Relaxed structures from a DFT study of a neutral P atom on Si's site in H-covered Si(001)-2×1, strained by +1.5% in its plane

They can include metastable forms and reference structures, such as a clean host or a free molecule. Learned potentials proposed many of the starting structures, and made any amorphous part.

A slab (H48PSi223, net moment 0.9 μB), relaxed in r2SCAN+rVV10 with the first 64 atoms held:
272
Lattice="15.6054 0 0 0 15.6054 0 0 0 32.5" pbc="T T F"
H 1.144 1.951 6
H 2.758 1.951 6
H 5.045 1.951 6
H 6.659 1.951 6
H 8.946 1.951 6
H 10.56 1.951 6
H 12.848 1.951 6
H 14.462 1.951 6
H 1.144 5.852 6
H 2.758 5.852 6
H 5.045 5.852 6
H 6.659 5.852 6
H 8.946 5.852 6
H 10.56 5.852 6
H 12.848 5.852 6
H 14.462 5.852 6
H 1.144 9.753 6
H 2.758 9.753 6
H 5.045 9.753 6
H 6.659 9.753 6
H 8.946 9.753 6
H 10.56 9.753 6
H 12.848 9.753 6
H 14.462 9.753 6
H 1.144 13.655 6
H 2.758 13.655 6
H 5.045 13.655 6
H 6.659 13.655 6
H 8.946 13.655 6
H 10.56 13.655 6
H 12.848 13.655 6
H 14.462 13.655 6
Si 0 1.951 6.955
Si 3.901 1.951 6.955
Si 7.803 1.951 6.955
Si 11.704 1.951 6.955
Si 0 5.852 6.955
Si 3.901 5.852 6.955
Si 7.803 5.852 6.955
Si 11.704 5.852 6.955
Si 0 9.753 6.955
Si 3.901 9.753 6.955
Si 7.803 9.753 6.955
Si 11.704 9.753 6.955
Si 0 13.655 6.955
Si 3.901 13.655 6.955
Si 7.803 13.655 6.955
Si 11.704 13.655 6.955
Si 0 0 8.3
Si 3.901 0 8.3
Si 7.803 0 8.3
Si 11.704 0 8.3
Si 0 3.901 8.3
Si 3.901 3.901 8.3
Si 7.803 3.901 8.3
Si 11.704 3.901 8.3
Si 0 7.803 8.3
Si 3.901 7.803 8.3
Si 7.803 7.803 8.3
Si 11.704 7.803 8.3
Si 0 11.704 8.3
Si 3.901 11.704 8.3
Si 7.803 11.704 8.3
Si 11.704 11.704 8.3
Si 1.952 0.003 9.641
Si 5.852 0 9.645
Si 9.753 0 9.638
Si 13.653 0.002 9.647
Si 1.951 3.902 9.639
Si 5.852 3.901 9.645
Si 9.753 3.901 9.638
Si 13.654 3.902 9.646
Si 1.951 7.802 9.639
Si 5.852 7.803 9.645
Si 9.753 7.803 9.638
Si 13.654 7.802 9.646
Si 1.952 11.701 9.641
Si 5.852 11.704 9.645
Si 9.753 11.704 9.638
Si 13.653 11.702 9.647
Si 1.954 1.955 10.982
Si 5.852 1.952 10.99
Si 9.754 1.952 10.977
Si 13.653 1.954 10.994
Si 1.951 5.852 10.978
Si 5.851 5.852 10.988
Si 9.754 5.852 10.975
Si 13.655 5.852 10.99
Si 1.953 9.749 10.982
Si 13.652 9.75 10.994
Si 5.852 9.752 10.99
Si 9.754 9.752 10.977
Si 1.951 13.655 10.976
Si 5.851 13.655 10.989
Si 9.754 13.655 10.976
Si 13.655 13.655 10.989
Si 7.81 1.948 12.324
Si 0.007 1.952 12.327
Si 3.899 1.956 12.334
Si 11.691 1.955 12.333
Si 0.007 5.852 12.325
Si 3.896 5.852 12.326
Si 7.811 5.852 12.322
Si 11.694 5.852 12.325
Si 3.899 9.748 12.334
Si 11.691 9.749 12.333
Si 0.007 9.752 12.326
Si 7.81 9.756 12.324
Si 0.007 13.654 12.324
Si 3.894 13.655 12.324
Si 7.81 13.655 12.323
Si 11.696 13.655 12.324
Si 0.011 0 13.665
Si 3.888 0 13.666
Si 7.814 -0.001 13.665
Si 11.694 -0.001 13.666
Si 0.011 3.902 13.667
Si 3.894 3.914 13.678
Si 7.814 3.901 13.661
Si 11.689 3.912 13.677
Si 0.011 7.801 13.667
Si 3.894 7.791 13.678
Si 7.815 7.803 13.661
Si 11.69 7.792 13.676
Si 0.011 11.703 13.665
Si 3.888 11.705 13.666
Si 7.814 11.705 13.665
Si 11.694 11.705 13.666
Si 1.949 0 15.029
Si 13.655 0 14.981
Si 1.949 3.902 15.033
Si 5.867 3.898 14.991
Si 9.74 3.896 15.038
Si 13.655 3.902 14.984
Si 1.949 7.802 15.033
Si 5.867 7.807 14.991
Si 9.74 7.809 15.038
Si 13.655 7.802 14.984
Si 1.949 11.704 15.029
Si 5.851 11.708 14.978
Si 9.754 11.708 15.027
Si 13.655 11.704 14.981
Si 5.851 15.602 14.978
Si 9.754 15.602 15.027
Si 5.845 1.945 16.312
Si 13.657 1.95 16.312
Si 5.848 5.852 16.33
Si 13.652 5.852 16.31
Si 5.846 9.759 16.312
Si 13.657 9.754 16.312
Si 5.848 13.655 16.312
Si 13.655 13.655 16.312
Si 9.76 1.945 16.383
Si 1.947 1.951 16.381
Si 1.95 5.852 16.379
Si 9.76 5.852 16.392
Si 1.947 9.754 16.381
Si 9.76 9.759 16.383
Si 1.948 13.655 16.38
Si 9.755 13.655 16.383
Si 3.932 1.949 17.684
Si 11.746 1.949 17.686
Si 7.766 1.958 17.665
Si 15.568 1.951 17.686
Si 3.932 5.852 17.697
P 7.764 5.852 17.677
Si 11.747 5.852 17.699
Si 15.567 5.852 17.685
Si 7.767 9.746 17.665
Si 3.932 9.755 17.684
Si 11.746 9.755 17.686
Si 15.569 9.753 17.686
Si 3.934 13.655 17.683
Si 7.765 13.655 17.678
Si 11.743 13.655 17.684
Si 15.568 13.655 17.685
Si 3.948 -0.001 19.025
Si 7.751 0.006 19.027
Si 11.758 -0.001 19.027
Si 15.554 -0.001 19.026
Si 3.941 3.899 19.024
Si 7.755 3.917 19.017
Si 11.768 3.898 19.027
Si 15.553 3.903 19.024
Si 3.941 7.806 19.024
Si 7.756 7.788 19.017
Si 11.768 7.806 19.027
Si 15.554 7.801 19.024
Si 3.948 11.705 19.025
Si 7.751 11.698 19.027
Si 11.758 11.706 19.027
Si 15.554 11.704 19.026
Si 9.763 3.922 20.243
Si 9.763 7.782 20.243
Si 1.948 0 20.258
Si 9.753 0 20.251
Si 1.944 3.903 20.258
Si 1.944 7.801 20.259
Si 1.948 11.704 20.258
Si 9.753 11.705 20.251
Si 5.849 0 20.462
Si 13.657 -0.001 20.471
Si 5.842 3.923 20.455
Si 13.662 3.903 20.473
Si 5.843 7.781 20.454
Si 13.662 7.801 20.473
Si 5.85 11.704 20.462
Si 13.657 11.705 20.471
Si 9.738 1.957 21.536
Si 9.738 9.747 21.537
Si 1.947 1.951 21.554
Si 1.947 5.852 21.558
Si 9.753 5.852 21.564
Si 1.947 9.752 21.554
Si 1.951 13.655 21.557
Si 9.75 13.655 21.553
Si 5.858 1.957 21.832
Si 5.858 9.748 21.832
Si 5.853 13.655 21.845
Si 13.656 1.951 21.851
Si 5.848 5.852 21.857
Si 13.658 5.852 21.856
Si 13.656 9.753 21.851
Si 13.658 13.655 21.855
Si 3.781 1.958 23.04
Si 7.923 1.955 23.043
Si 11.571 1.959 23.034
Si 3.781 9.746 23.04
Si 7.923 9.749 23.043
Si 11.571 9.745 23.034
Si 3.782 13.655 23.049
Si 7.923 13.655 23.048
Si 11.579 13.655 23.05
Si 0.125 1.951 23.057
Si 0.125 5.852 23.06
Si 3.773 5.852 23.055
Si 7.924 5.852 23.055
Si 11.582 5.852 23.057
Si 0.125 9.753 23.057
Si 0.128 13.655 23.06
Si 3.169 0.005 24.24
Si 8.542 0.003 24.239
Si 10.951 0.007 24.233
Si 3.16 3.899 24.249
Si 8.544 3.9 24.247
Si 10.954 3.9 24.246
Si 3.16 7.805 24.249
Si 8.544 7.804 24.247
Si 10.954 7.804 24.246
Si 3.169 11.699 24.24
Si 8.542 11.701 24.238
Si 10.951 11.697 24.233
Si 0.756 0.002 24.251
Si 0.749 3.9 24.253
Si 0.748 7.804 24.253
Si 0.756 11.702 24.25
H 3.69 0.011 25.64
H 8.026 0.012 25.64
H 11.471 0.025 25.633
H 3.683 3.897 25.648
H 8.023 3.897 25.647
H 11.473 3.892 25.646
H 3.682 7.808 25.648
H 8.024 7.806 25.647
H 11.473 7.812 25.646
H 3.69 11.693 25.64
H 8.026 11.691 25.64
H 11.471 11.679 25.633
H 0.249 0.005 25.655
H 0.236 3.899 25.656
H 0.236 7.804 25.656
H 0.249 11.699 25.655

A slab (H48PSi223, net moment 0.9 μB), relaxed in r2SCAN+rVV10 with the first 64 atoms held:
272
Lattice="15.6054 0 0 0 15.6054 0 0 0 32.5" pbc="T T F"
H 1.144 1.951 6
H 2.758 1.951 6
H 5.045 1.951 6
H 6.659 1.951 6
H 8.946 1.951 6
H 10.56 1.951 6
H 12.848 1.951 6
H 14.462 1.951 6
H 1.144 5.852 6
H 2.758 5.852 6
H 5.045 5.852 6
H 6.659 5.852 6
H 8.946 5.852 6
H 10.56 5.852 6
H 12.848 5.852 6
H 14.462 5.852 6
H 1.144 9.753 6
H 2.758 9.753 6
H 5.045 9.753 6
H 6.659 9.753 6
H 8.946 9.753 6
H 10.56 9.753 6
H 12.848 9.753 6
H 14.462 9.753 6
H 1.144 13.655 6
H 2.758 13.655 6
H 5.045 13.655 6
H 6.659 13.655 6
H 8.946 13.655 6
H 10.56 13.655 6
H 12.848 13.655 6
H 14.462 13.655 6
Si 0 1.951 6.955
Si 3.901 1.951 6.955
Si 7.803 1.951 6.955
Si 11.704 1.951 6.955
Si 0 5.852 6.955
Si 3.901 5.852 6.955
Si 7.803 5.852 6.955
Si 11.704 5.852 6.955
Si 0 9.753 6.955
Si 3.901 9.753 6.955
Si 7.803 9.753 6.955
Si 11.704 9.753 6.955
Si 0 13.655 6.955
Si 3.901 13.655 6.955
Si 7.803 13.655 6.955
Si 11.704 13.655 6.955
Si 0 0 8.3
Si 3.901 0 8.3
Si 7.803 0 8.3
Si 11.704 0 8.3
Si 0 3.901 8.3
Si 3.901 3.901 8.3
Si 7.803 3.901 8.3
Si 11.704 3.901 8.3
Si 0 7.803 8.3
Si 3.901 7.803 8.3
Si 7.803 7.803 8.3
Si 11.704 7.803 8.3
Si 0 11.704 8.3
Si 3.901 11.704 8.3
Si 7.803 11.704 8.3
Si 11.704 11.704 8.3
Si 1.951 0 9.636
Si 5.853 0 9.643
Si 9.753 0 9.636
Si 13.655 0 9.643
Si 1.95 3.9 9.636
Si 9.747 3.904 9.644
Si 13.655 3.9 9.643
Si 1.95 7.803 9.636
Si 5.852 7.803 9.638
Si 9.754 7.803 9.632
Si 13.655 7.803 9.643
Si 1.95 11.705 9.636
Si 9.747 11.701 9.644
Si 13.655 11.705 9.643
Si 5.858 3.904 9.65
Si 5.858 11.701 9.65
Si 1.95 1.95 10.974
Si 5.85 1.951 10.989
Si 9.756 1.951 10.976
Si 13.656 1.95 10.987
Si 1.946 5.852 10.972
Si 5.843 5.868 10.996
Si 9.762 5.868 10.984
Si 13.66 5.851 10.984
Si 5.843 9.738 10.996
Si 9.762 9.738 10.984
Si 1.946 9.754 10.972
Si 13.66 9.754 10.984
Si 1.95 13.655 10.974
Si 5.85 13.654 10.989
Si 9.756 13.654 10.976
Si 13.656 13.655 10.987
Si 3.892 1.95 12.319
Si 11.699 1.95 12.319
Si 0.007 1.95 12.319
Si 7.81 1.957 12.314
Si 3.884 5.848 12.319
Si 11.706 5.848 12.319
Si 0.008 5.851 12.32
Si 7.81 5.858 12.324
Si 7.809 9.747 12.324
Si 0.007 9.754 12.32
Si 3.885 9.757 12.319
Si 11.707 9.758 12.319
Si 7.811 13.648 12.314
Si 0.008 13.655 12.32
Si 3.892 13.656 12.319
Si 11.699 13.656 12.319
Si 3.89 7.803 13.645
Si 11.696 7.803 13.645
Si 0.011 0 13.66
Si 3.889 0 13.661
Si 7.814 0 13.662
Si 11.695 0 13.661
Si 0.011 3.901 13.66
Si 3.887 3.899 13.661
Si 7.814 3.905 13.677
Si 11.696 3.899 13.661
Si 0.012 7.802 13.657
P 7.813 7.803 13.66
Si 0.011 11.704 13.66
Si 3.887 11.707 13.661
Si 7.814 11.7 13.677
Si 11.697 11.707 13.661
Si 1.951 0 15.023
Si 5.851 0 14.973
Si 9.755 0 15.021
Si 13.656 0 14.975
Si 1.949 3.901 15.023
Si 5.848 3.894 14.975
Si 9.757 3.895 15.023
Si 13.657 3.9 14.975
Si 1.954 7.802 15.023
Si 5.851 7.803 14.962
Si 9.758 7.802 15.008
Si 13.652 7.803 14.975
Si 1.949 11.705 15.023
Si 5.849 11.711 14.975
Si 9.758 11.711 15.023
Si 13.657 11.705 14.976
Si 5.854 1.946 16.307
Si 13.656 1.95 16.305
Si 5.87 5.847 16.293
Si 13.655 5.853 16.301
Si 5.87 9.758 16.294
Si 13.655 9.753 16.301
Si 5.853 13.659 16.307
Si 13.655 13.655 16.305
Si 9.753 1.946 16.375
Si 1.951 1.95 16.373
Si 9.737 5.848 16.362
Si 1.952 5.853 16.368
Si 1.952 9.752 16.368
Si 9.737 9.758 16.361
Si 1.951 13.656 16.372
Si 9.753 13.659 16.375
Si 3.938 1.95 17.678
Si 7.767 1.95 17.681
Si 11.741 1.949 17.678
Si 15.57 1.951 17.679
Si 3.944 5.864 17.665
Si 7.767 5.852 17.685
Si 11.735 5.864 17.665
Si 15.57 5.854 17.676
Si 3.944 9.741 17.665
Si 11.735 9.741 17.665
Si 7.767 9.754 17.685
Si 15.57 9.752 17.676
Si 3.937 13.656 17.678
Si 7.767 13.656 17.681
Si 11.74 13.656 17.678
Si 15.57 13.654 17.679
Si 3.953 0 19.019
Si 7.753 0 19.022
Si 11.753 0 19.019
Si 15.556 0 19.019
Si 3.959 3.906 19.008
Si 7.753 3.899 19.02
Si 11.748 3.906 19.008
Si 15.557 3.903 19.015
Si 3.956 7.803 19.017
Si 7.753 7.803 19.023
Si 11.75 7.803 19.017
Si 15.556 7.803 19.017
Si 3.959 11.699 19.008
Si 7.753 11.707 19.02
Si 11.747 11.699 19.008
Si 15.556 11.702 19.015
Si 1.956 3.906 20.245
Si 1.955 11.699 20.245
Si 1.953 0 20.252
Si 9.754 0 20.255
Si 9.754 3.903 20.253
Si 1.953 7.802 20.251
Si 9.754 7.803 20.257
Si 9.754 11.702 20.253
Si 5.852 0 20.466
Si 13.654 0 20.462
Si 5.852 3.903 20.464
Si 13.652 3.906 20.455
Si 5.852 7.803 20.467
Si 13.654 7.803 20.461
Si 5.852 11.702 20.464
Si 13.651 11.699 20.455
Si 1.955 1.955 21.547
Si 1.955 13.65 21.547
Si 9.754 1.952 21.554
Si 1.954 5.852 21.551
Si 9.753 5.852 21.556
Si 1.953 9.753 21.551
Si 9.753 9.754 21.556
Si 9.754 13.654 21.554
Si 5.853 1.952 21.847
Si 13.652 1.954 21.84
Si 5.853 5.852 21.849
Si 13.654 5.852 21.844
Si 5.853 9.754 21.849
Si 13.653 9.753 21.844
Si 5.853 13.654 21.847
Si 13.652 13.651 21.84
Si 0.124 1.955 23.041
Si 3.778 1.952 23.05
Si 0.124 5.852 23.046
Si 0.124 9.753 23.046
Si 0.124 13.65 23.04
Si 3.778 13.653 23.049
Si 7.927 1.952 23.051
Si 11.582 1.952 23.05
Si 3.778 5.852 23.052
Si 7.927 5.852 23.054
Si 11.582 5.852 23.052
Si 3.778 9.753 23.052
Si 7.927 9.753 23.054
Si 11.582 9.753 23.052
Si 7.927 13.653 23.051
Si 11.582 13.653 23.05
Si 0.742 0 24.235
Si 3.153 0 24.243
Si 8.549 0 24.247
Si 10.961 0 24.246
Si 0.744 3.902 24.244
Si 3.156 3.901 24.248
Si 10.96 3.901 24.249
Si 0.744 7.802 24.244
Si 3.156 7.803 24.248
Si 10.96 7.803 24.249
Si 0.744 11.704 24.244
Si 3.155 11.704 24.248
Si 10.96 11.704 24.249
Si 8.549 3.901 24.25
Si 8.549 7.803 24.251
Si 8.549 11.704 24.25
H 0.222 -0.001 25.635
H 3.665 0 25.646
H 8.033 -0.001 25.648
H 11.478 0 25.647
H 0.224 3.9 25.644
H 3.671 3.901 25.65
H 11.478 3.902 25.65
H 0.225 7.802 25.645
H 11.478 7.802 25.65
H 0.223 11.705 25.644
H 3.67 11.704 25.65
H 11.478 11.703 25.65
H 8.032 3.9 25.652
H 3.671 7.803 25.65
H 8.032 7.802 25.652
H 8.032 11.704 25.651

A slab (H47PSi223), relaxed in r2SCAN+rVV10 with the first 64 atoms held:
271
Lattice="15.6054 0 0 0 15.6054 0 0 0 32.5" pbc="T T F"
H 1.144 1.951 6
H 2.758 1.951 6
H 5.045 1.951 6
H 6.659 1.951 6
H 8.946 1.951 6
H 10.56 1.951 6
H 12.848 1.951 6
H 14.462 1.951 6
H 1.144 5.852 6
H 2.758 5.852 6
H 5.045 5.852 6
H 6.659 5.852 6
H 8.946 5.852 6
H 10.56 5.852 6
H 12.848 5.852 6
H 14.462 5.852 6
H 1.144 9.753 6
H 2.758 9.753 6
H 5.045 9.753 6
H 6.659 9.753 6
H 8.946 9.753 6
H 10.56 9.753 6
H 12.848 9.753 6
H 14.462 9.753 6
H 1.144 13.655 6
H 2.758 13.655 6
H 5.045 13.655 6
H 6.659 13.655 6
H 8.946 13.655 6
H 10.56 13.655 6
H 12.848 13.655 6
H 14.462 13.655 6
Si 0 1.951 6.955
Si 3.901 1.951 6.955
Si 7.803 1.951 6.955
Si 11.704 1.951 6.955
Si 0 5.852 6.955
Si 3.901 5.852 6.955
Si 7.803 5.852 6.955
Si 11.704 5.852 6.955
Si 0 9.753 6.955
Si 3.901 9.753 6.955
Si 7.803 9.753 6.955
Si 11.704 9.753 6.955
Si 0 13.655 6.955
Si 3.901 13.655 6.955
Si 7.803 13.655 6.955
Si 11.704 13.655 6.955
Si 0 0 8.3
Si 3.901 0 8.3
Si 7.803 0 8.3
Si 11.704 0 8.3
Si 0 3.901 8.3
Si 3.901 3.901 8.3
Si 7.803 3.901 8.3
Si 11.704 3.901 8.3
Si 0 7.803 8.3
Si 3.901 7.803 8.3
Si 7.803 7.803 8.3
Si 11.704 7.803 8.3
Si 0 11.704 8.3
Si 3.901 11.704 8.3
Si 7.803 11.704 8.3
Si 11.704 11.704 8.3
Si 1.951 0 9.639
Si 5.852 0 9.646
Si 9.753 0 9.639
Si 13.655 0 9.645
Si 1.951 3.901 9.639
Si 5.852 3.901 9.646
Si 9.753 3.901 9.639
Si 13.655 3.901 9.646
Si 1.951 7.803 9.639
Si 5.852 7.803 9.646
Si 9.753 7.803 9.639
Si 13.655 7.803 9.646
Si 1.951 11.704 9.639
Si 5.852 11.704 9.646
Si 9.753 11.704 9.639
Si 13.655 11.704 9.646
Si 13.655 1.95 10.992
Si 1.951 1.95 10.979
Si 5.852 1.95 10.992
Si 9.753 1.95 10.98
Si 1.951 5.852 10.979
Si 5.852 5.852 10.992
Si 9.753 5.852 10.98
Si 13.655 5.852 10.992
Si 1.951 9.754 10.979
Si 5.852 9.754 10.992
Si 9.753 9.754 10.98
Si 13.655 9.754 10.992
Si 1.951 13.655 10.979
Si 5.851 13.655 10.992
Si 9.753 13.655 10.98
Si 13.655 13.655 10.992
Si 0.009 1.949 12.329
Si 7.81 1.95 12.329
Si 3.893 1.95 12.329
Si 11.697 1.95 12.329
Si 0.008 5.851 12.329
Si 3.894 5.852 12.329
Si 7.81 5.852 12.329
Si 11.697 5.852 12.329
Si 0.008 9.754 12.329
Si 3.893 9.754 12.329
Si 7.81 9.754 12.329
Si 11.697 9.754 12.329
Si 0.009 13.656 12.329
Si 3.893 13.656 12.329
Si 7.809 13.655 12.329
Si 11.697 13.656 12.329
Si 0.014 0 13.675
Si 3.889 0 13.674
Si 7.812 0 13.674
Si 11.694 0 13.674
Si 0.012 3.899 13.672
Si 3.889 3.901 13.673
Si 7.813 3.9 13.672
Si 11.694 3.901 13.672
Si 0.012 7.802 13.672
Si 3.89 7.803 13.673
Si 7.813 7.803 13.672
Si 11.694 7.803 13.672
Si 0.012 11.705 13.672
Si 3.889 11.705 13.673
Si 7.813 11.705 13.672
Si 11.694 11.705 13.673
Si 1.952 0 15.047
Si 5.849 0 14.993
Si 9.753 0 15.041
Si 13.658 0 14.992
Si 1.95 3.9 15.041
Si 5.851 3.9 14.992
Si 9.753 3.9 15.038
Si 13.656 3.899 14.992
Si 1.951 7.803 15.041
Si 5.851 7.803 14.992
Si 9.754 7.803 15.038
Si 13.656 7.803 14.992
Si 1.95 11.706 15.041
Si 5.851 11.706 14.992
Si 9.753 11.706 15.039
Si 13.656 11.707 14.992
Si 5.849 1.95 16.327
Si 13.657 1.949 16.327
Si 13.658 5.85 16.323
Si 5.85 5.851 16.324
Si 5.85 9.755 16.324
Si 13.657 9.755 16.323
Si 5.849 13.656 16.327
Si 13.657 13.656 16.328
Si 1.952 1.953 16.401
Si 9.753 1.95 16.395
Si 1.95 5.85 16.394
Si 9.753 5.851 16.39
Si 1.95 9.755 16.394
Si 9.753 9.755 16.39
Si 1.952 13.653 16.401
Si 9.753 13.655 16.395
Si 7.764 1.949 17.703
Si 11.742 1.947 17.703
Si 3.94 1.954 17.713
Si 15.568 1.952 17.71
Si 7.766 5.85 17.698
Si 11.742 5.848 17.697
Si 3.936 5.85 17.703
Si 15.569 5.851 17.705
Si 3.936 9.755 17.703
Si 7.766 9.756 17.698
Si 11.742 9.757 17.697
Si 15.569 9.754 17.705
Si 3.94 13.651 17.713
Si 7.764 13.657 17.702
Si 11.742 13.658 17.703
Si 15.568 13.653 17.71
Si 7.751 0 19.05
Si 7.75 3.9 19.043
Si 11.758 3.898 19.043
Si 3.946 7.803 19.041
Si 7.75 7.803 19.036
Si 11.761 7.803 19.031
Si 15.556 7.803 19.048
Si 7.75 11.706 19.043
Si 11.758 11.707 19.043
Si 3.952 0 19.053
Si 11.751 0 19.053
Si 15.553 0 19.053
Si 3.957 3.908 19.059
Si 15.554 3.904 19.055
Si 3.957 11.698 19.058
Si 15.553 11.701 19.055
Si 1.95 0 20.288
Si 9.749 0 20.291
Si 1.951 3.904 20.289
Si 9.753 3.888 20.269
Si 1.95 7.803 20.285
Si 9.76 7.803 20.255
Si 1.951 11.702 20.289
Si 9.753 11.717 20.269
Si 5.853 0 20.5
Si 13.651 0 20.501
Si 5.863 3.911 20.509
Si 13.65 3.905 20.502
Si 5.847 7.803 20.482
Si 13.652 7.803 20.49
Si 5.862 11.694 20.509
Si 13.65 11.7 20.502
Si 9.759 5.849 21.545
Si 9.759 9.756 21.545
Si 1.949 1.952 21.59
Si 9.748 1.953 21.592
Si 1.951 5.854 21.592
Si 1.951 9.751 21.592
Si 1.949 13.654 21.59
Si 9.748 13.653 21.592
Si 5.853 1.954 21.884
Si 13.649 1.953 21.886
Si 5.863 5.877 21.891
Si 13.644 5.863 21.886
Si 5.863 9.729 21.891
Si 13.644 9.743 21.886
Si 5.852 13.652 21.884
Si 13.649 13.653 21.886
Si 0.121 1.952 23.088
Si 3.777 1.952 23.087
Si 7.922 1.972 23.092
Si 11.574 1.954 23.091
Si 0.119 5.855 23.088
Si 3.781 5.858 23.091
Si 7.969 5.936 23.057
Si 11.551 5.854 23.072
Si 3.781 9.747 23.091
Si 7.969 9.67 23.057
Si 0.119 9.75 23.088
Si 11.551 9.751 23.072
Si 7.922 13.633 23.092
Si 0.121 13.653 23.088
Si 3.777 13.653 23.087
Si 11.574 13.651 23.092
Si 10.805 7.803 24.221
Si 0.744 0 24.284
Si 3.156 0 24.284
Si 8.54 0 24.285
Si 10.952 0 24.285
Si 0.744 3.904 24.284
Si 3.157 3.904 24.284
Si 10.945 3.91 24.28
Si 8.535 3.954 24.276
Si 0.741 7.803 24.289
Si 3.152 7.803 24.293
P 8.466 7.803 24.343
Si 0.744 11.702 24.284
Si 3.157 11.701 24.284
Si 8.535 11.651 24.276
Si 10.945 11.696 24.281
H 11.25 7.803 25.645
H 0.228 -0.001 25.686
H 3.672 0 25.685
H 8.028 -0.001 25.687
H 11.467 0 25.687
H 0.23 3.904 25.686
H 3.672 3.902 25.686
H 11.467 3.926 25.679
H 8.014 3.958 25.676
H 0.22 7.802 25.689
H 3.668 7.803 25.694
H 8.014 11.646 25.676
H 0.23 11.701 25.686
H 3.671 11.703 25.686
H 11.468 11.679 25.679
